Relaxed structures from a DFT study of a vacancy of O at the 180° domain wall on (100) in polar orthorhombic (Pca21) ZrO2

They can include metastable forms and reference structures, such as a clean host or a free molecule. Learned potentials proposed many of the starting structures, and made any amorphous part.

The defect with the wall at one place (O127Zr64, charge +2), relaxed in r2SCAN+rVV10:
191
Lattice="5.0826 5.0604 0 -5.0826 5.0604 0 0.0006 -0.3005 42.2086" pbc="T T T"
O -1.262 3.915 0.125
O 3.821 3.914 0.125
O -3.841 6.164 0.466
O 1.242 6.164 0.465
Zr -0.178 2.45 1.175
Zr -0.178 7.51 1.175
Zr -2.685 4.808 1.478
Zr 2.397 4.808 1.478
O -1.032 5.91 2.108
O 4.051 5.91 2.108
O 1.12 3.438 2.488
O 1.12 8.499 2.488
O -1.433 3.468 2.76
O -1.433 8.528 2.76
O -3.514 5.846 3.19
O 1.569 5.846 3.19
Zr -0.175 4.81 3.807
Zr -0.175 9.871 3.807
Zr 2.374 2.42 4.111
Zr 2.374 7.481 4.111
O -0.932 1.405 4.699
O -0.932 6.465 4.699
O 1.107 3.783 5.145
O 1.107 8.843 5.145
O -1.435 3.785 5.397
O 3.648 3.785 5.397
O -3.46 6.458 5.862
O 1.623 6.458 5.862
Zr -0.178 2.414 6.44
Zr -0.178 7.474 6.44
Zr -2.718 4.782 6.75
Zr 2.365 4.782 6.75
O -0.914 5.791 7.326
O 4.169 5.79 7.326
O 1.106 3.409 7.798
O 1.106 8.469 7.798
O -1.438 3.405 8.039
O -1.438 8.465 8.039
O -3.461 5.783 8.516
O 1.622 5.783 8.516
Zr -0.177 4.765 9.073
Zr -0.177 9.825 9.073
Zr 2.358 2.401 9.384
Zr 2.358 7.461 9.384
O -0.936 1.366 9.981
O -0.935 6.426 9.981
O 1.092 3.748 10.441
O 1.092 8.808 10.441
O -1.444 3.751 10.695
O 3.639 3.75 10.696
O -3.486 6.423 11.142
O 1.597 6.424 11.142
Zr -0.189 2.364 11.712
Zr -0.188 7.425 11.713
Zr -2.742 4.754 12.017
Zr 2.341 4.755 12.017
O -1 5.796 12.669
O 4.085 5.795 12.668
O 1.088 3.395 13.072
O 1.087 8.456 13.074
O -1.449 3.372 13.349
O -1.448 8.433 13.351
O -3.599 5.82 13.733
O 1.483 5.821 13.733
Zr -0.171 4.726 14.353
Zr -0.171 9.787 14.355
Zr 2.345 2.352 14.642
Zr 2.344 7.413 14.642
O -1.336 6.054 15.405
O 3.744 6.053 15.401
O -3.854 3.777 15.709
O 1.229 3.778 15.703
O -1.297 3.563 15.978
O -1.297 8.624 15.984
O 1.286 1.305 16.335
O 1.283 6.365 16.337
Zr -2.413 4.994 16.976
Zr 2.668 4.995 16.977
Zr 0.086 2.622 17.262
Zr 0.085 7.68 17.267
O -1.545 1.508 18
O -1.544 6.565 18.007
O -3.709 3.96 18.346
O 1.373 3.961 18.335
O -1.164 3.962 18.607
O 3.916 3.954 18.619
O 0.916 1.55 19.067
O 0.917 6.617 19.074
Zr -2.411 2.581 19.6
Zr 2.662 2.583 19.601
Zr -4.969 4.962 19.909
Zr 0.11 4.976 19.909
O -1.669 5.996 20.601
O 3.416 5.98 20.583
O -3.709 3.593 21.021
O 1.371 3.611 20.983
O -1.169 3.572 21.213
O -1.164 8.629 21.266
O 0.864 0.895 21.741
O 0.835 5.967 21.789
Zr -2.43 4.942 22.222
Zr 2.654 4.949 22.245
Zr 0.109 2.566 22.517
Zr 0.102 7.66 22.592
O -1.674 1.536 23.209
O -1.669 6.59 23.287
O 1.372 3.899 23.616
O -3.724 3.955 23.699
O -1.199 3.924 23.788
O 3.893 3.945 23.91
O 0.832 1.613 24.422
O 0.878 6.621 24.498
Zr -2.406 2.546 24.903
Zr 2.644 2.594 24.928
Zr 0.03 4.893 25.035
Zr -4.968 4.945 25.218
O -1.484 6.045 25.911
O 3.37 5.968 25.882
O 1.363 3.948 26.339
O -3.707 3.518 26.366
O -1.139 3.577 26.433
O -1.168 8.666 26.529
O 1.001 0.954 26.932
Zr -2.342 4.945 27.556
Zr 2.793 4.939 27.677
Zr 0.206 2.602 27.843
Zr 0.117 7.782 27.938
O -1.525 1.581 28.407
O -1.586 6.628 28.448
O 1.501 3.87 28.922
O -3.627 3.951 28.968
O -1.065 3.95 29.072
O 4.027 3.944 29.123
O 1.071 6.404 29.162
O 0.925 1.552 29.598
Zr 2.722 2.51 30.24
Zr -2.292 2.566 30.18
Zr 0.235 4.899 30.495
Zr -4.844 4.952 30.569
O -1.571 5.899 31.016
O 3.47 5.913 31.002
O -3.603 3.506 31.525
O 1.466 3.541 31.552
O -1.044 3.53 31.698
O -1.067 8.612 31.739
O 0.963 5.971 32.104
O 0.983 0.866 32.227
Zr -2.302 4.875 32.842
Zr 2.752 4.901 32.834
Zr 0.219 2.536 33.173
Zr 0.212 7.601 33.157
O -1.599 1.531 33.639
O -1.598 6.577 33.647
O -3.608 3.912 34.164
O 1.47 3.922 34.164
O -1.066 3.886 34.37
O 4.013 3.887 34.376
O 0.95 6.558 34.819
O 0.936 1.522 34.859
Zr -2.331 2.519 35.477
Zr 2.755 2.523 35.478
Zr -4.872 4.887 35.791
Zr 0.214 4.887 35.796
O -1.597 5.895 36.3
O 3.481 5.892 36.298
O -3.618 3.499 36.794
O 1.468 3.503 36.799
O -1.072 3.522 37.031
O -1.072 8.584 37.034
O 0.962 0.833 37.471
O 0.966 5.902 37.462
Zr -2.344 4.874 38.118
Zr 2.739 4.874 38.119
Zr 0.207 2.484 38.426
Zr 0.206 7.546 38.428
O -1.547 1.461 38.971
O -1.547 6.52 38.971
O -3.622 3.842 39.431
O 1.46 3.842 39.431
O -1.09 3.857 39.695
O 3.992 3.857 39.696
O 1.063 1.387 40.056
O 1.064 6.446 40.053
Zr -2.373 2.498 40.752
Zr 2.709 2.498 40.752
Zr -4.875 4.853 41.058
Zr 0.208 4.853 41.058
O -1.207 1.144 41.697
O -1.206 6.205 41.696
O 1.296 3.386 42.062
O 1.296 8.446 42.062

The defect with the wall at one place (O127Zr64, charge +2), relaxed in r2SCAN+rVV10:
191
Lattice="5.0826 5.0604 0 -5.0826 5.0604 0 0.0006 -0.3005 42.2086" pbc="T T T"
O -1.266 3.897 0.144
O 3.817 3.897 0.145
O -3.841 6.164 0.482
O 1.242 6.164 0.482
Zr -0.148 2.469 1.156
Zr -0.147 7.529 1.156
Zr -2.651 4.843 1.441
Zr 2.431 4.843 1.442
O -1.015 5.952 2.149
O 4.068 5.952 2.15
O 1.148 3.499 2.499
O 1.148 8.559 2.497
O -1.397 3.509 2.774
O -1.397 8.57 2.776
O -3.48 5.909 3.214
O 1.603 5.908 3.214
Zr -0.145 4.879 3.778
Zr -0.144 9.94 3.779
Zr 2.41 2.488 4.085
Zr 2.411 7.548 4.083
O -0.888 1.481 4.731
O -0.887 6.543 4.729
O 1.152 3.864 5.163
O 1.152 8.922 5.158
O -1.392 3.883 5.399
O 3.691 3.882 5.405
O -3.409 6.556 5.9
O 1.675 6.556 5.901
Zr -0.13 2.518 6.409
Zr -0.128 7.577 6.409
Zr -2.665 4.876 6.724
Zr 2.417 4.877 6.727
O -0.856 5.896 7.347
O -0.857 0.838 7.352
O 1.152 3.531 7.828
O 1.153 8.593 7.817
O -1.387 3.504 8.032
O -1.385 8.573 8.042
O -3.38 5.903 8.563
O 1.701 5.895 8.569
Zr -0.129 4.903 9.04
Zr 4.961 4.9 9.04
Zr 2.415 2.548 9.365
Zr 2.417 7.595 9.364
O -0.838 1.523 10.004
O -0.839 6.599 9.987
O -3.926 3.896 10.451
O 1.154 3.914 10.49
O -1.384 3.93 10.646
O 3.693 3.933 10.697
O -3.384 6.621 11.208
O 1.727 6.607 11.252
Zr -0.119 2.55 11.662
Zr -0.121 7.606 11.683
Zr -2.662 4.926 11.965
Zr 2.425 4.891 12.039
O -0.855 5.946 12.636
O -0.862 0.891 12.713
O 1.156 8.649 13.068
O 1.168 3.532 13.153
O -1.355 3.565 13.225
O -1.365 8.603 13.345
O -3.367 5.869 13.873
O 1.668 5.923 13.949
Zr -0.143 4.945 14.344
Zr 4.973 4.894 14.367
Zr -2.581 2.601 14.479
Zr 2.416 2.548 14.662
O -1.048 1.455 15.341
O -0.829 6.587 15.32
O 1.156 3.977 15.811
O 1.171 8.608 15.783
O -1.411 3.916 15.874
O 3.701 3.889 15.967
O 1.541 1.483 16.378
Zr -0.204 2.546 16.997
Zr -0.258 7.613 17.118
Zr -2.754 4.891 17.284
Zr 2.416 4.769 17.38
O -0.964 0.866 17.886
O -1.024 5.913 17.851
O 1.08 3.541 18.411
O 1.034 8.682 18.361
O -1.481 3.545 18.517
O 3.592 3.55 18.566
O 1.46 6.151 18.597
O -3.478 5.941 19.035
Zr -0.253 4.926 19.622
Zr 4.899 4.982 19.681
Zr 2.3 7.649 19.934
Zr 2.298 2.537 20.01
O -0.985 1.585 20.462
O -0.943 6.631 20.45
O -4.009 3.947 20.987
O 1.06 3.982 20.964
O -1.498 3.956 21.147
O 3.608 3.934 21.19
O 1.561 6.571 21.533
O 1.538 1.555 21.658
Zr -0.241 2.616 22.289
Zr -0.21 7.648 22.28
Zr 2.325 4.949 22.595
Zr -2.765 4.953 22.611
O -0.967 0.929 23.105
O -0.967 5.975 23.098
O 1.066 3.584 23.598
O 1.07 8.636 23.597
O -1.475 3.614 23.83
O 3.611 3.613 23.837
O 1.556 6.013 24.23
O -3.511 5.986 24.272
Zr -0.208 4.987 24.926
Zr 4.87 4.982 24.928
Zr -2.762 2.589 25.238
Zr 2.324 2.589 25.234
O -1.011 1.566 25.779
O -1.006 6.629 25.778
O -4.006 3.967 26.227
O 1.079 3.97 26.222
O -1.46 3.974 26.495
O 3.622 3.972 26.5
O 1.46 1.521 26.849
O 1.458 6.573 26.837
Zr -0.169 2.641 27.57
Zr -0.168 7.699 27.572
Zr -2.747 5.008 27.861
Zr 2.337 5.006 27.862
O -1.356 1.314 28.505
O -1.355 6.373 28.506
O 1.228 3.569 28.86
O 1.229 8.628 28.859
O -1.296 3.789 29.139
O 3.787 3.788 29.14
O 1.278 6.058 29.448
O -3.803 6.056 29.452
Zr -2.402 2.354 30.198
Zr -2.402 7.414 30.2
Zr 0.116 4.726 30.488
Zr 0.116 9.786 30.488
O -1.529 5.831 31.116
O 3.553 5.831 31.115
O 1.397 3.377 31.494
O 1.397 8.437 31.494
O -1.138 3.401 31.778
O -1.138 8.461 31.779
O 0.957 0.739 32.177
O 0.957 5.799 32.175
Zr -2.385 4.762 32.827
Zr 2.697 4.763 32.827
Zr 0.149 2.367 33.128
Zr 0.149 7.427 33.128
O -1.623 6.418 33.713
O 3.46 6.418 33.712
O -3.675 3.749 34.147
O 1.407 3.749 34.147
O -1.129 3.748 34.416
O 3.954 3.748 34.416
O 0.919 1.362 34.855
O 0.919 6.422 34.855
Zr -2.388 2.4 35.464
Zr -2.388 7.461 35.464
Zr -4.928 4.766 35.766
Zr 0.155 4.766 35.766
O -1.618 5.805 36.351
O 3.464 5.805 36.351
O -3.664 3.417 36.799
O 1.418 3.417 36.799
O -1.126 3.421 37.07
O -1.126 8.481 37.07
O 0.932 0.751 37.491
O 0.932 5.811 37.491
Zr -2.379 4.802 38.102
Zr 2.703 4.802 38.103
Zr 0.174 2.406 38.401
Zr 0.174 7.466 38.401
O -1.56 1.366 39.031
O -1.56 6.426 39.031
O -3.655 3.765 39.435
O 1.427 3.765 39.435
O -1.119 3.787 39.724
O 3.964 3.787 39.724
O 1.046 1.332 40.084
O 1.046 6.393 40.084
Zr -2.396 2.437 40.743
Zr 2.687 2.436 40.743
Zr -4.908 4.813 41.026
Zr 0.175 4.813 41.027
O -1.217 1.114 41.758
O -1.217 6.174 41.758
O 1.292 3.387 42.071
O 1.292 8.447 42.07

The defect with the wall at one place (O127Zr64, charge +2), relaxed in r2SCAN+rVV10:
191
Lattice="5.0826 5.0604 0 -5.0826 5.0604 0 0.0006 -0.3005 42.2086" pbc="T T T"
O -1.269 3.92 0.14
O 3.814 3.919 0.14
O -3.847 6.171 0.482
O 1.236 6.171 0.482
Zr -0.171 2.465 1.167
Zr -0.171 7.525 1.167
Zr -2.674 4.828 1.466
Zr 2.409 4.828 1.466
O -1.026 5.933 2.139
O 4.056 5.933 2.138
O 1.135 3.462 2.495
O 1.135 8.522 2.495
O -1.415 3.487 2.777
O -1.415 8.548 2.778
O -3.498 5.868 3.212
O 1.585 5.868 3.212
Zr -0.153 4.83 3.802
Zr -0.153 9.891 3.802
Zr 2.404 2.438 4.105
Zr 2.403 7.498 4.105
O -0.906 1.421 4.732
O -0.906 6.481 4.732
O 1.141 3.799 5.159
O 1.14 8.859 5.158
O -1.399 3.81 5.417
O 3.684 3.809 5.419
O -3.424 6.479 5.892
O 1.658 6.479 5.893
Zr -0.136 2.438 6.439
Zr -0.136 7.498 6.44
Zr -2.673 4.806 6.75
Zr 2.41 4.806 6.751
O -0.87 5.819 7.363
O 4.214 5.818 7.362
O 1.155 3.439 7.819
O 1.154 8.5 7.819
O -1.387 3.425 8.062
O -1.386 8.487 8.066
O -3.406 5.81 8.553
O 1.676 5.811 8.553
Zr -0.122 4.793 9.076
Zr -0.121 9.854 9.076
Zr 2.419 2.426 9.395
Zr 2.418 7.487 9.391
O -0.876 1.391 10.024
O -0.872 6.452 10.028
O 1.16 3.775 10.466
O 1.159 8.833 10.466
O -1.374 3.794 10.715
O 3.709 3.789 10.726
O -3.415 6.452 11.191
O 1.67 6.453 11.197
Zr -0.117 2.407 11.717
Zr -0.114 7.467 11.723
Zr -2.665 4.779 12.03
Zr 2.422 4.784 12.035
O 4.174 5.846 12.737
O -0.92 5.856 12.75
O 1.177 3.415 13.095
O 1.175 8.479 13.096
O -1.361 3.405 13.356
O -1.353 8.479 13.386
O -3.456 5.808 13.811
O 1.613 5.807 13.818
Zr -0.101 4.751 14.373
Zr -0.091 9.83 14.386
Zr 2.458 2.377 14.653
Zr 2.444 7.432 14.652
O -1.107 1.111 15.545
O -1.093 6.168 15.585
O -3.835 3.745 15.707
O 1.258 3.753 15.695
O -1.271 3.614 15.955
O -1.272 8.677 16.029
O -3.599 6.399 16.351
O 1.496 6.426 16.418
Zr -2.441 4.908 17.016
Zr 2.648 4.915 17.081
Zr 0.052 2.455 17.164
Zr 0.021 7.529 17.232
O -1.311 1.193 18.202
O -3.808 3.929 18.314
O 1.31 3.868 18.296
O -1.425 6.28 18.263
O -1.242 3.728 18.51
O 3.845 3.72 18.678
O 1.041 1.489 19
O 1.032 6.477 19.016
Zr -2.524 2.57 19.648
Zr -0.066 4.919 19.672
Zr -0.085 -0.003 19.805
Zr 2.614 2.518 19.776
O 3.338 6.077 20.698
O -1.13 6.26 20.872
O 1.265 3.968 21.022
O 1.225 8.578 20.993
O -1.272 3.672 21.135
O 3.787 3.741 21.279
O 1.097 1.107 21.484
Zr -2.457 4.954 22.295
Zr 2.652 4.992 22.45
Zr 0.118 2.626 22.521
Zr -0.074 7.718 22.551
O -1.555 1.587 23.152
O -1.725 6.62 23.233
O 1.383 3.845 23.637
O -3.746 3.917 23.604
O 3.907 3.921 23.838
O -1.169 3.968 23.781
O 1.007 6.363 23.781
O 0.853 1.515 24.243
Zr -2.396 2.582 24.872
Zr 2.613 2.513 24.97
Zr 0.138 4.92 25.194
Zr -4.954 4.952 25.236
O -1.638 5.917 25.746
O 3.372 5.926 25.697
O -3.705 3.537 26.204
O 1.357 3.571 26.259
O -1.145 3.538 26.395
O -1.166 8.631 26.456
O 0.888 6.009 26.79
O 0.903 0.9 26.895
Zr -2.394 4.897 27.538
Zr 2.664 4.926 27.536
Zr 0.134 2.555 27.872
Zr 0.122 7.623 27.858
O -1.681 1.553 28.339
O -1.684 6.598 28.351
O -3.692 3.929 28.862
O 1.39 3.94 28.87
O -1.145 3.912 29.067
O 3.934 3.911 29.082
O 0.865 6.58 29.528
O 0.853 1.541 29.563
Zr -2.405 2.541 30.174
Zr 2.681 2.544 30.178
Zr -4.947 4.908 30.5
Zr 0.139 4.908 30.504
O -1.686 5.904 30.992
O 3.391 5.903 30.988
O -3.684 3.517 31.506
O 1.401 3.52 31.514
O -1.137 3.534 31.72
O -1.137 8.597 31.727
O 0.862 0.839 32.212
O 0.865 5.907 32.203
Zr -2.401 4.886 32.815
Zr 2.682 4.886 32.817
Zr 0.142 2.525 33.139
Zr 0.141 7.587 33.14
O -1.676 1.518 33.641
O -1.676 6.577 33.642
O -3.675 3.896 34.155
O 1.407 3.897 34.156
O -1.134 3.882 34.378
O 3.948 3.881 34.381
O 0.874 1.509 34.855
O 0.875 6.568 34.852
Zr -2.392 2.514 35.458
Zr 2.69 2.514 35.459
Zr -4.928 4.879 35.774
Zr 0.155 4.878 35.773
O -1.649 5.894 36.308
O 3.433 5.894 36.307
O -3.665 3.505 36.795
O 1.418 3.505 36.796
O -1.122 3.517 37.044
O -1.122 8.578 37.045
O 0.918 0.832 37.479
O 0.918 5.893 37.478
Zr -2.386 4.878 38.104
Zr 2.696 4.879 38.104
Zr 0.171 2.488 38.41
Zr 0.171 7.548 38.41
O -1.572 1.452 38.99
O -1.572 6.512 38.99
O -3.65 3.833 39.432
O 1.433 3.833 39.432
O -1.118 3.857 39.71
O 3.965 3.857 39.711
O 1.041 1.387 40.069
O 1.041 6.448 40.069
Zr -2.392 2.491 40.744
Zr 2.691 2.491 40.744
Zr -4.895 4.854 41.044
Zr 0.188 4.854 41.044
O -1.22 1.147 41.724
O -1.22 6.207 41.724
O 1.287 3.398 42.067
O 1.287 8.459 42.067

The defect with the wall at one place (O127Zr64, charge +2), relaxed in r2SCAN+rVV10:
191
Lattice="5.0826 5.0604 0 -5.0826 5.0604 0 0.0006 -0.3005 42.2086" pbc="T T T"
O -1.284 3.89 0.139
O 3.799 3.89 0.14
O -3.853 6.162 0.459
O 1.23 6.162 0.459
Zr -0.161 2.464 1.171
Zr -0.161 7.525 1.171
Zr -2.665 4.841 1.457
Zr 2.418 4.841 1.457
O -1.017 5.938 2.136
O 4.066 5.938 2.136
O 1.146 3.481 2.487
O 1.146 8.542 2.487
O -1.4 3.502 2.773
O -1.4 8.563 2.773
O -3.483 5.896 3.199
O 1.6 5.896 3.199
Zr -0.137 4.854 3.798
Zr -0.137 9.914 3.798
Zr 2.425 2.462 4.103
Zr 2.425 7.522 4.103
O -0.874 1.458 4.723
O -0.874 6.519 4.723
O 1.171 3.839 5.153
O 1.171 8.899 5.152
O -1.371 3.849 5.405
O 3.712 3.849 5.406
O -3.388 6.524 5.891
O 1.695 6.524 5.891
Zr -0.1 2.491 6.434
Zr -0.1 7.551 6.434
Zr -2.631 4.853 6.749
Zr 2.452 4.853 6.75
O -0.818 0.804 7.346
O -0.818 5.864 7.346
O 1.195 3.494 7.821
O 1.195 8.555 7.819
O -1.344 3.483 8.044
O -1.343 8.544 8.046
O -3.338 5.865 8.559
O 1.744 5.865 8.559
Zr -0.075 4.861 9.068
Zr -0.074 9.922 9.068
Zr 2.472 2.497 9.392
Zr 2.472 7.557 9.39
O -0.781 1.495 9.989
O -0.78 6.556 9.988
O -3.866 3.863 10.472
O 1.217 3.866 10.478
O -1.323 3.879 10.683
O 3.759 3.878 10.69
O -3.31 6.563 11.215
O 1.775 6.561 11.219
Zr -0.052 2.506 11.704
Zr -0.051 7.564 11.704
Zr -2.589 4.864 12.028
Zr 2.494 4.864 12.032
O -0.758 0.813 12.636
O -0.757 5.873 12.638
O 1.235 3.507 13.133
O 1.236 8.568 13.119
O -1.305 3.483 13.324
O -1.299 8.555 13.339
O -3.283 5.876 13.866
O 1.799 5.868 13.88
Zr -0.036 4.877 14.344
Zr -0.028 9.934 14.338
Zr -2.569 2.508 14.667
Zr 2.51 2.524 14.672
O -0.742 1.497 15.296
O -0.736 6.571 15.3
O -3.828 3.864 15.749
O 1.256 3.891 15.794
O -1.277 3.899 15.938
O 3.793 3.902 16.009
O -3.284 6.59 16.494
O 1.842 6.579 16.588
Zr -0.016 2.515 16.963
Zr -0.011 7.588 17.004
Zr -2.557 4.892 17.253
Zr 2.546 4.859 17.358
O -0.741 0.844 18.004
O -0.725 5.921 17.967
O 1.269 8.629 18.365
O -1.254 3.527 18.52
O 1.275 3.502 18.455
O -1.248 8.568 18.69
O -3.198 5.853 19.101
O 1.757 5.86 19.336
Zr -0.061 4.892 19.645
Zr -5.025 4.928 19.72
Zr -2.487 2.553 19.792
Zr 2.529 2.52 19.954
O -0.909 1.473 20.57
O -0.777 6.488 20.766
O 1.203 3.808 21.112
O 1.216 8.514 21.061
O -1.34 3.894 21.172
O 3.761 3.926 21.292
O -3.711 6.247 21.481
Zr -0.078 2.41 22.364
Zr -2.64 4.82 22.448
Zr -0.194 7.588 22.499
Zr 2.418 4.793 22.595
O 3.235 6.572 22.963
O -1.745 6.471 23.234
O 1.214 3.625 23.695
O -3.889 3.714 23.661
O -1.297 3.752 23.826
O 0.881 6.171 23.793
O 3.745 3.764 23.855
O 0.725 1.246 24.104
Zr -2.533 2.409 24.878
Zr 2.466 2.33 24.965
Zr 0.003 4.738 25.192
Zr 0.012 9.824 25.247
O 3.254 5.751 25.638
O -1.795 5.729 25.727
O 1.268 8.428 26.23
O 1.241 3.397 26.269
O -1.265 3.373 26.421
O -1.288 8.457 26.451
O 0.765 5.841 26.79
O 0.785 0.759 26.86
Zr -2.502 4.742 27.546
Zr 2.549 4.768 27.53
Zr 0.026 2.407 27.877
Zr 0.017 7.466 27.863
O -1.789 6.446 28.346
O 3.291 6.456 28.323
O -3.799 3.789 28.867
O 1.287 3.801 28.873
O -1.246 3.761 29.076
O 3.833 3.765 29.079
O 0.767 6.443 29.53
O 0.759 1.397 29.553
Zr -2.506 2.405 30.179
Zr 2.583 2.41 30.181
Zr 0.044 4.771 30.512
Zr 0.041 9.83 30.504
O -1.775 5.777 30.99
O 3.303 5.775 30.983
O 1.313 3.394 31.516
O 1.312 8.452 31.51
O -1.227 3.411 31.725
O -1.226 8.473 31.727
O 0.774 0.72 32.205
O 0.779 5.787 32.2
Zr -2.482 4.777 32.82
Zr 2.603 4.776 32.821
Zr 0.065 2.411 33.143
Zr 0.064 7.473 33.144
O -1.753 6.468 33.641
O 3.329 6.469 33.64
O -3.751 3.792 34.156
O 1.332 3.793 34.156
O -1.206 3.778 34.381
O 3.876 3.778 34.382
O 0.809 1.408 34.85
O 0.809 6.467 34.848
Zr -2.463 2.422 35.463
Zr 2.62 2.422 35.464
Zr -4.994 4.785 35.779
Zr 0.088 4.784 35.778
O -1.707 5.81 36.307
O 3.376 5.81 36.307
O 1.358 3.423 36.797
O 1.358 8.483 36.796
O -1.184 3.436 37.048
O -1.184 8.497 37.049
O 0.862 0.757 37.473
O 0.862 5.817 37.473
Zr -2.437 4.811 38.11
Zr 2.645 4.811 38.11
Zr 0.124 2.419 38.414
Zr 0.124 7.479 38.414
O -1.613 1.379 38.998
O -1.613 6.439 38.998
O -3.697 3.773 39.43
O 1.386 3.773 39.43
O -1.16 3.792 39.715
O 3.923 3.792 39.715
O 1.007 1.334 40.06
O 1.007 6.394 40.059
Zr -2.432 2.434 40.756
Zr 2.651 2.434 40.756
Zr -4.934 4.811 41.042
Zr 0.148 4.811 41.042
O -1.24 1.115 41.736
O -1.24 6.175 41.736
O 1.271 3.384 42.063
O 1.271 8.444 42.063

The defect with the wall at one place (O127Zr64, charge +2), relaxed in r2SCAN+rVV10:
191
Lattice="5.0826 5.0604 0 -5.0826 5.0604 0 0.0006 -0.3005 42.2086" pbc="T T T"
O -1.306 3.857 0.135
O 3.777 3.857 0.135
O -3.874 6.124 0.455
O 1.209 6.124 0.454
Zr -0.187 2.423 1.169
Zr -0.187 7.484 1.169
Zr -2.69 4.797 1.459
Zr 2.392 4.797 1.459
O -1.038 5.892 2.13
O 4.044 5.892 2.131
O 1.125 3.429 2.482
O 1.125 8.49 2.482
O -1.422 3.455 2.771
O -1.422 8.515 2.771
O -3.504 5.843 3.197
O 1.578 5.843 3.197
Zr -0.154 4.796 3.801
Zr -0.154 9.857 3.801
Zr 2.409 2.405 4.106
Zr 2.409 7.465 4.106
O -0.891 1.398 4.722
O -0.891 6.459 4.722
O 1.154 8.838 5.15
O 1.155 3.777 5.15
O -1.386 3.785 5.407
O 3.697 3.785 5.408
O -3.402 6.459 5.89
O 1.681 6.459 5.89
Zr -0.114 2.424 6.439
Zr -0.114 7.484 6.44
Zr -2.643 4.789 6.755
Zr 2.44 4.789 6.755
O -0.828 5.795 7.348
O 4.254 5.795 7.348
O 1.186 3.423 7.82
O 1.186 8.483 7.819
O -1.353 3.413 8.049
O -1.353 8.474 8.05
O -3.35 5.793 8.56
O 1.733 5.793 8.561
Zr -0.081 4.783 9.076
Zr -0.081 9.843 9.076
Zr 2.467 2.42 9.4
Zr 2.468 7.48 9.399
O -0.789 1.414 9.994
O -0.789 6.475 9.992
O -3.871 3.782 10.476
O 1.211 3.783 10.479
O -1.326 3.794 10.693
O 3.756 3.794 10.696
O -3.313 6.476 11.219
O 1.771 6.476 11.221
Zr -0.055 2.418 11.715
Zr -0.054 7.477 11.715
Zr -2.59 4.78 12.04
Zr 2.493 4.781 12.042
O -0.759 0.724 12.646
O -0.757 5.782 12.644
O 1.237 3.416 13.133
O 1.238 8.475 13.127
O -1.302 3.395 13.339
O -1.299 8.461 13.343
O -3.285 5.782 13.873
O 1.798 5.777 13.882
Zr -0.031 4.777 14.357
Zr -0.025 9.833 14.353
Zr 2.516 2.425 14.68
Zr 2.519 7.475 14.683
O -0.736 1.397 15.31
O -0.738 6.468 15.303
O -3.82 3.768 15.767
O 1.261 3.78 15.789
O -1.271 3.792 15.972
O 3.802 3.801 16.003
O -3.271 6.477 16.514
O 1.835 6.467 16.566
Zr -0.001 2.408 16.983
Zr -0.005 7.468 17.006
Zr -2.542 4.787 17.299
Zr 2.551 4.764 17.353
O -0.747 0.75 18.027
O -0.721 5.803 17.981
O 1.302 3.4 18.441
O 1.297 8.483 18.392
O -1.225 3.415 18.574
O -1.225 8.447 18.636
O -3.247 5.729 19.155
O 1.813 5.768 19.318
Zr 0.005 4.762 19.686
Zr 0.027 9.788 19.686
Zr -2.431 2.448 19.853
Zr -2.527 7.454 19.949
O -0.86 1.31 20.685
O -0.701 6.378 20.713
O 1.294 3.73 21.083
O 1.305 8.508 21.088
O 3.846 3.733 21.23
O -1.251 3.747 21.262
O -3.349 6.357 21.638
Zr 0.011 2.287 22.394
Zr -0.105 7.387 22.443
Zr 2.565 4.634 22.601
Zr -2.596 4.723 22.578
O 4.183 5.724 23.215
O 1.578 6.326 23.196
O -0.99 5.773 23.406
O 1.135 3.656 23.743
O 1.083 8.698 23.696
O -1.42 8.363 23.844
O -1.414 3.269 23.864
O -3.754 6.104 24.084
Zr 2.278 7.363 25.04
Zr -0.247 4.641 25.123
Zr 5.017 4.86 25.052
Zr 2.373 2.353 25.168
O 3.246 5.722 25.647
O -1.758 5.78 25.877
O 1.156 3.511 26.327
O 1.193 8.597 26.255
O -1.363 3.392 26.44
O 0.835 6.06 26.424
O -1.328 8.527 26.491
O 0.781 0.924 26.706
Zr 2.512 4.805 27.525
Zr -2.6 4.797 27.565
Zr -0.03 7.497 27.804
Zr -0.022 2.44 27.873
O 3.26 6.488 28.305
O -1.81 6.484 28.36
O -3.872 3.785 28.864
O 1.238 3.816 28.873
O -1.311 3.791 29.076
O 3.784 3.797 29.07
O 0.761 6.398 29.409
O 0.753 1.371 29.49
Zr -2.558 2.413 30.16
Zr 2.55 2.432 30.168
Zr 0.002 4.784 30.495
Zr -0.002 9.841 30.492
O -1.797 5.804 30.986
O 3.274 5.797 30.967
O 1.265 3.402 31.501
O 1.264 8.456 31.489
O -1.27 3.424 31.713
O -1.268 8.489 31.718
O 0.748 0.735 32.178
O 0.76 5.815 32.154
Zr -2.519 4.784 32.807
Zr 2.562 4.785 32.81
Zr 0.027 2.418 33.13
Zr 0.026 7.48 33.136
O -1.779 6.465 33.632
O 3.301 6.467 33.627
O -3.787 3.794 34.139
O 1.295 3.797 34.139
O -1.242 3.776 34.37
O 3.84 3.776 34.372
O 0.779 1.405 34.83
O 0.781 6.46 34.823
Zr -2.494 2.417 35.454
Zr 2.587 2.416 35.456
Zr -5.026 4.782 35.77
Zr 0.056 4.78 35.77
O -1.735 5.806 36.297
O 3.347 5.806 36.295
O 1.325 3.415 36.783
O 1.326 8.475 36.782
O -1.213 3.43 37.039
O -1.213 8.491 37.04
O 0.837 0.749 37.457
O 0.837 5.81 37.455
Zr -2.468 4.798 38.105
Zr 2.614 4.799 38.104
Zr 0.095 2.405 38.409
Zr 0.095 7.466 38.408
O -1.637 1.362 38.985
O -1.637 6.422 38.986
O -3.721 3.751 39.421
O 1.362 3.752 39.421
O -1.185 3.772 39.708
O 3.898 3.772 39.708
O 0.984 1.308 40.047
O 0.984 6.368 40.047
Zr -2.454 2.409 40.751
Zr 2.629 2.409 40.751
Zr -4.954 4.782 41.041
Zr 0.129 4.783 41.041
O -1.261 1.086 41.724
O -1.261 6.146 41.724
O 1.247 3.347 42.057
O 1.247 8.408 42.056
